Relaxed surfaces of Al4SiC4 (P63mc)

Miller indices refer to the conventional cell with roughly a = 3.3 Å, c = 21.7 Å. A slab's termination, or an adsorbate's site, needn't be the most stable one. Unless it was free, the lattice is the bulk crystal's, which may come from another functional.

A (10-10) slab (32 Al, 32 C and 8 Si atoms), relaxed in r2SCAN+rVV10:
72
Lattice="3.2698 0 0 0 21.6472 0 0 0 24.3032" pbc="T T F"
C 0 10.414 6.917
Al 0 12.408 6.963
Al 0 8.557 7.182
C 0 15.387 7.337
Al 0 17.245 7.268
Al 1.635 0.199 7.728
C 1.635 2.206 7.724
C 1.635 12.881 7.835
Al 1.635 10.68 7.918
Si 1.635 14.782 7.985
C 1.635 18.284 7.999
C 1.635 7.591 8.052
Si 1.635 3.911 8.176
C 0 21.304 8.524
Al 0 1.888 8.726
Al 0 19.313 8.722
C 0 4.602 8.845
Al 0 6.601 8.863
Al 1.635 12.573 9.787
Al 1.635 17.271 9.787
Al 1.635 8.524 9.894
C 1.635 10.425 9.881
C 1.635 15.303 9.965
C 0 2.109 10.636
Al 0 21.597 10.556
C 0 18.335 10.714
Si 0 3.968 10.772
C 0 7.492 10.81
Al 0 10.77 10.837
C 0 12.883 10.788
Si 0 14.748 10.806
C 1.635 21.236 11.504
Al 1.635 1.745 11.617
C 1.635 4.553 11.611
Al 1.635 19.301 11.594
Al 1.635 6.534 11.728
Al 0 17.358 12.575
Al 0 8.477 12.71
Al 0 12.569 12.687
C 0 15.376 12.692
C 0 10.413 12.799
C 1.635 2.059 13.515
Si 1.635 3.925 13.498
Si 1.635 14.792 13.531
C 1.635 18.315 13.493
Al 1.635 21.594 13.466
C 1.635 7.511 13.59
Al 1.635 10.773 13.747
C 1.635 12.933 13.667
C 0 4.48 14.338
Al 0 19.347 14.409
C 0 21.248 14.422
Al 0 1.749 14.516
Al 0 6.448 14.516
Al 1.635 17.424 15.44
C 1.635 15.426 15.458
Al 1.635 8.49 15.581
Al 1.635 12.711 15.578
C 1.635 10.48 15.779
Si 0 14.735 16.127
Si 0 3.958 16.318
C 0 7.46 16.304
C 0 18.414 16.251
Al 0 21.503 16.385
C 0 2.058 16.469
Al 0 11.023 16.575
C 0 13.029 16.579
C 1.635 4.564 16.967
Al 1.635 6.421 17.035
Al 1.635 19.381 17.122
Al 1.635 1.584 17.34
C 1.635 21.237 17.386

A (21-30) slab (80 Al, 80 C and 20 Si atoms), relaxed in r2SCAN+rVV10:
180
Lattice="8.6512 0 0 0 21.6472 0 0 0 24.2663" pbc="T T F"
C 0.755 10.493 6.782
Al 0.68 12.531 6.853
C 2.477 2.158 7.116
Al 0.818 8.592 7.133
Al 2.459 0.163 7.153
C 0.7 15.379 7.245
Al 2.55 10.931 7.321
C 2.56 12.931 7.261
Al 0.809 17.268 7.286
C 4.306 21.332 7.389
Al 4.368 1.745 7.508
C 2.387 7.53 7.55
C 2.424 18.344 7.526
Si 2.572 3.86 7.634
Si 2.276 14.646 7.678
Al 4.011 19.413 7.662
C 4.182 4.609 7.824
Al 3.972 6.494 7.833
C 6.203 10.464 7.926
Al 6.201 12.473 7.998
Al 6.326 8.601 8.189
Al 7.946 0.152 8.281
C 7.936 2.134 8.251
Al 8.116 10.754 8.289
C 8.055 12.891 8.267
C 6.303 15.379 8.31
Al 6.368 17.243 8.299
Si 8.055 14.781 8.449
C 8.061 7.634 8.497
C 8.09 18.246 8.52
C 1.133 21.31 8.464
Al 1.191 1.841 8.596
Si 8.055 3.84 8.685
Al 1.155 6.542 8.743
Al 1.169 19.347 8.686
C 1.154 4.528 8.767
Al 3.056 8.544 9.115
C 3.148 10.458 9.094
Al 3.161 12.6 9.139
Al 3.108 17.31 9.08
C 3.176 15.327 9.218
C 4.89 2.105 9.329
Al 4.872 21.569 9.29
Si 4.875 3.983 9.426
C 4.963 7.517 9.429
C 5.021 12.896 9.449
C 4.97 18.364 9.39
Al 5.017 10.739 9.463
Si 5.045 14.769 9.509
Al 6.847 19.325 9.734
C 6.75 21.26 9.658
Al 6.71 1.786 9.772
C 6.745 4.566 9.803
Al 6.819 6.548 9.762
Al 0.015 12.581 10.145
Al 0.029 8.534 10.225
C 0.038 10.447 10.169
Al 0.05 17.275 10.219
C 0.065 15.299 10.289
C 1.806 2.088 10.429
Al 1.786 21.604 10.387
Si 1.832 3.952 10.56
C 1.851 7.503 10.597
Al 1.896 10.784 10.568
C 1.891 12.898 10.57
Si 1.889 14.758 10.62
C 1.868 18.313 10.565
Al 3.673 1.743 10.808
Al 3.688 19.298 10.839
C 3.651 21.227 10.761
C 3.675 4.54 10.878
Al 3.676 6.525 10.894
Al 5.592 17.329 11.237
Al 5.577 8.48 11.272
C 5.607 10.396 11.301
Al 5.608 12.561 11.263
C 5.602 15.356 11.319
Al 7.366 21.571 11.519
C 7.367 2.089 11.554
Si 7.369 3.956 11.597
C 7.404 7.492 11.638
C 7.462 12.892 11.648
Si 7.465 14.763 11.646
C 7.412 18.32 11.61
Al 7.482 10.756 11.658
Al 0.584 1.742 11.897
C 0.566 4.544 11.905
Al 0.638 19.301 11.922
C 0.583 21.23 11.863
Al 0.609 6.527 11.964
Al 2.451 8.477 12.344
Al 2.481 17.351 12.302
C 2.507 10.406 12.403
Al 2.506 12.566 12.369
C 2.524 15.368 12.361
C 4.278 2.068 12.618
Si 4.276 3.939 12.621
C 4.337 18.315 12.629
Al 4.259 21.579 12.608
C 4.329 7.496 12.656
Al 4.374 10.747 12.747
C 4.374 12.912 12.712
Si 4.372 14.78 12.669
C 6.139 4.532 12.948
Al 6.133 1.738 13.004
Al 6.149 6.505 13.029
Al 6.164 19.304 12.995
C 6.134 21.22 12.966
Al 8.053 8.475 13.428
C 8.065 15.364 13.389
Al 8.065 17.349 13.372
C 8.09 10.403 13.505
Al 8.068 12.566 13.458
Si 1.201 3.935 13.646
C 1.199 2.074 13.697
C 1.222 7.489 13.701
Si 1.258 14.776 13.706
C 1.238 18.327 13.669
Al 1.194 21.608 13.698
C 1.284 12.912 13.837
Al 1.304 10.78 13.879
C 3.025 4.475 13.978
Al 3.039 6.451 14.048
Al 3.061 19.358 14.042
Al 3.075 1.758 14.121
C 3.052 21.27 14.098
Al 4.894 8.502 14.532
Al 5.031 12.61 14.494
C 4.996 15.389 14.464
Al 4.922 17.372 14.504
C 4.991 10.436 14.608
C 6.72 2.072 14.817
Si 6.696 3.945 14.757
Si 6.866 14.807 14.84
C 6.778 18.34 14.838
Al 6.723 21.563 14.804
C 6.771 7.54 14.877
C 6.85 12.929 14.937
C 8.564 4.504 15.049
Al 6.869 10.746 14.977
Al 8.58 1.777 15.127
Al 8.633 6.486 15.187
Al 0.034 19.368 15.151
C 8.593 21.282 15.172
C 1.936 15.352 15.5
Al 1.935 17.365 15.523
Al 1.92 8.523 15.58
Si 3.686 14.664 15.581
C 3.65 7.422 15.746
Al 1.899 12.664 15.67
Si 3.686 3.958 15.818
C 1.957 10.487 15.802
C 3.68 18.458 15.769
C 3.686 2.068 15.999
C 5.438 4.555 15.956
Al 5.373 6.419 15.967
Al 3.795 10.975 15.986
C 3.805 12.958 16.016
Al 3.625 21.578 15.977
Al 5.414 19.425 16.077
Al 5.54 1.649 16.268
C 5.538 21.288 16.34
C 7.559 15.432 16.443
Al 7.769 17.317 16.433
Si 0.814 3.822 16.588
Al 7.73 8.589 16.604
Si 0.517 14.683 16.633
C 0.666 7.52 16.741
C 0.703 18.353 16.717
Al 7.373 12.569 16.758
Al 0.539 0.107 16.945
C 7.435 10.508 16.877
C 0.53 2.107 17.005
C 2.389 4.556 17.021
Al 2.281 6.444 16.98
Al 0.631 10.987 17.114
C 0.613 12.981 17.15
Al 2.272 19.416 17.134
Al 2.41 1.707 17.413
C 2.335 21.316 17.484

A (20-21) slab (64 Al, 64 C and 16 Si atoms), relaxed in r2SCAN+rVV10 with the first 55 atoms held:
144
Lattice="3.2698 0 0 1.6349 43.387 0 0 0 25.564" pbc="T T F"
C 3.27 7.11 10.662
Al 3.27 10.376 10.875
C 3.27 12.533 11.016
Al 3.27 40.643 10.963
Si 3.27 14.389 11.138
C 3.27 42.546 11.088
Al 1.635 1.344 11.23
Al 1.635 29.781 11.199
C 1.635 31.683 11.323
C 1.635 4.119 11.412
C 3.27 17.91 11.368
Al 1.635 6.071 11.54
Al 1.635 33.869 11.466
Al 3.27 21.176 11.582
C 1.635 36.644 11.647
C 3.27 23.334 11.723
Si 3.27 25.189 11.844
Al 1.635 38.596 11.775
C 3.27 28.711 12.075
Al 3.27 31.977 12.288
Al 1.635 18.857 12.376
C 3.27 34.135 12.429
C 1.635 20.76 12.5
Al 3.27 7.995 12.611
Al 1.635 22.945 12.643
Si 3.27 35.99 12.551
C 3.27 9.898 12.736
C 1.635 25.72 12.825
C 3.27 39.511 12.781
Al 3.27 12.083 12.879
Al 1.635 27.672 12.953
Al 3.27 42.777 12.995
C 1.635 1.548 13.136
C 3.27 14.858 13.06
Al 3.27 16.81 13.188
Si 1.635 3.403 13.257
C 1.635 6.925 13.487
Al 1.635 10.191 13.701
C 1.635 12.349 13.842
Al 1.635 40.458 13.789
C 1.635 42.361 13.913
Si 1.635 14.204 13.964
Al 3.27 29.596 14.024
Al 3.27 1.159 14.056
C 3.27 31.499 14.149
C 3.27 3.934 14.238
C 1.635 17.725 14.194
Al 3.27 33.684 14.292
Al 3.27 5.886 14.365
Al 1.635 20.991 14.407
C 1.635 23.149 14.549
C 3.27 36.459 14.473
Al 3.27 38.411 14.601
Si 1.635 25.004 14.67
C 1.635 28.526 14.9
C 3.27 10.283 6.97
Al 3.27 8.406 7.12
Al 3.27 12.262 7.154
Al 1.635 -0.002 7.273
C 1.635 2.017 7.37
C 3.27 40.023 7.516
C 3.27 15.278 7.756
Si 1.635 3.675 7.934
C 1.635 7.39 7.922
Al 3.27 17.137 7.852
Al 1.635 40.858 7.914
Al 1.635 10.476 7.982
C 1.635 12.72 8.043
C 1.635 42.875 8.068
Si 1.635 14.608 8.34
Al 3.27 1.596 8.355
C 3.27 31.867 8.392
Al 3.27 29.991 8.524
C 3.27 4.351 8.645
Al 3.27 33.839 8.58
Al 3.27 6.335 8.676
C 1.635 18.103 8.666
Al 1.635 21.553 8.714
C 1.635 23.549 8.806
Al 3.27 38.809 9.008
C 3.27 36.892 9.239
Si 1.635 25.244 9.287
C 1.635 28.966 9.319
Al 1.635 32.072 9.406
Al 3.27 19.043 9.511
C 3.27 21.016 9.521
C 1.635 34.3 9.475
Al 1.635 8.197 9.818
Al 3.27 23.166 9.794
Si 1.635 36.184 9.755
C 1.635 10.107 9.909
Al 1.635 12.274 9.987
C 3.27 25.919 9.995
Al 3.27 27.917 10.083
C 1.635 39.762 10.071
Al 1.635 42.919 10.108
C 3.27 1.753 10.281
C 1.635 14.994 10.34
Al 1.635 16.958 10.379
Si 3.27 3.585 10.513
Al 3.27 18.693 15.173
Al 1.635 31.785 15.164
C 3.27 20.597 15.331
C 1.635 33.948 15.28
Si 1.635 35.809 15.291
Al 1.635 7.816 15.498
Al 3.27 22.76 15.533
C 3.27 25.499 15.541
C 1.635 39.333 15.552
C 1.635 9.772 15.728
Al 1.635 11.937 15.733
Al 3.27 27.454 15.758
C 1.635 14.697 15.891
Al 1.635 42.513 15.86
C 3.27 1.346 16.074
Si 3.27 3.245 16.095
Al 1.635 16.697 16.067
C 3.27 6.777 16.217
Si 3.27 13.935 16.501
Al 3.27 10.2 16.598
Al 3.27 40.311 16.668
C 1.635 3.837 16.781
C 3.27 12.193 16.764
C 3.27 42.19 16.835
Al 1.635 0.778 16.91
Al 1.635 5.702 16.897
C 3.27 17.637 16.947
Al 1.635 29.408 16.913
C 1.635 31.374 17.171
Al 1.635 33.572 17.168
C 1.635 36.3 17.24
Al 3.27 20.724 17.29
Al 1.635 38.314 17.331
C 3.27 22.941 17.516
Si 3.27 24.854 17.476
C 3.27 28.357 17.608
Al 1.635 18.553 17.875
Si 3.27 35.565 17.879
Al 3.27 31.831 18.032
C 1.635 25.432 18.151
C 3.27 33.822 18.186
C 1.635 20.392 18.268
Al 1.635 22.385 18.346
Al 1.635 27.288 18.288

A (10-10) slab (48 Al, 48 C and 12 Si atoms), relaxed in r2SCAN+rVV10 with the first 36 atoms held:
108
Lattice="3.2698 0 0 0 21.6472 0 0 0 29.9667" pbc="T T F"
Al 0 8.506 12.624
C 0 10.413 12.624
Al 0 12.602 12.624
C 0 15.383 12.624
Al 0 17.34 12.624
C 1.635 2.107 13.567
Si 1.635 3.966 13.567
C 1.635 7.495 13.567
Al 1.635 10.768 13.567
C 1.635 12.931 13.567
Si 1.635 14.79 13.567
C 1.635 18.319 13.567
Al 1.635 21.592 13.567
Al 0 1.779 14.511
C 0 4.56 14.511
Al 0 6.516 14.511
Al 0 19.33 14.511
C 0 21.236 14.511
Al 1.635 8.506 15.455
C 1.635 10.413 15.455
Al 1.635 12.602 15.455
C 1.635 15.383 15.455
Al 1.635 17.34 15.455
C 0 2.107 16.399
Si 0 3.966 16.399
C 0 7.495 16.399
Al 0 10.768 16.399
C 0 12.931 16.399
Si 0 14.79 16.399
C 0 18.319 16.399
Al 0 21.592 16.399
Al 1.635 1.779 17.343
C 1.635 4.56 17.343
Al 1.635 6.516 17.343
Al 1.635 19.33 17.343
C 1.635 21.236 17.343
C 0 10.408 6.827
Al 0 12.401 6.867
Al 0 8.552 7.137
C 0 15.463 7.311
Al 0 17.32 7.289
C 1.635 12.921 7.719
Al 1.635 0.208 7.797
C 1.635 2.205 7.793
Al 1.635 10.683 7.825
Si 1.635 14.829 7.934
C 1.635 7.583 8.019
C 1.635 18.337 8.045
Si 1.635 3.918 8.233
C 0 21.328 8.61
Al 0 1.888 8.793
Al 0 6.598 8.841
Al 0 19.348 8.79
C 0 4.601 8.928
Al 1.635 12.617 9.693
Al 1.635 8.551 9.841
C 1.635 10.447 9.764
Al 1.635 17.295 9.818
C 1.635 15.326 9.908
Al 0 21.6 10.634
C 0 2.118 10.705
Al 0 10.815 10.719
C 0 12.906 10.698
Si 0 3.971 10.833
C 0 7.491 10.783
Si 0 14.77 10.767
C 0 18.362 10.771
C 1.635 21.253 11.602
Al 1.635 1.743 11.674
C 1.635 4.569 11.705
Al 1.635 6.546 11.699
Al 1.635 19.311 11.662
Al 0 8.487 18.304
Al 0 12.567 18.292
C 0 15.392 18.262
Al 0 17.369 18.268
C 0 10.43 18.364
Si 1.635 14.794 19.133
Si 1.635 3.946 19.199
C 1.635 7.538 19.196
C 1.635 18.314 19.183
Al 1.635 21.639 19.248
C 1.635 2.082 19.269
Al 1.635 10.777 19.332
C 1.635 12.942 19.262
C 0 4.502 20.059
Al 0 6.471 20.149
Al 0 19.375 20.125
C 0 21.27 20.202
Al 0 1.793 20.274
C 1.635 15.424 21.038
Al 1.635 17.422 21.125
Al 1.635 8.524 21.177
Al 1.635 12.712 21.174
C 1.635 10.504 21.356
Si 0 14.741 21.734
C 0 7.513 21.922
C 0 18.407 21.948
Si 0 4.006 22.032
Al 0 21.507 22.141
C 0 2.098 22.247
Al 0 11.032 22.17
C 0 13.029 22.174
C 1.635 4.639 22.655
Al 1.635 6.496 22.677
Al 1.635 19.376 22.83
Al 1.635 1.577 23.099
C 1.635 21.231 23.14
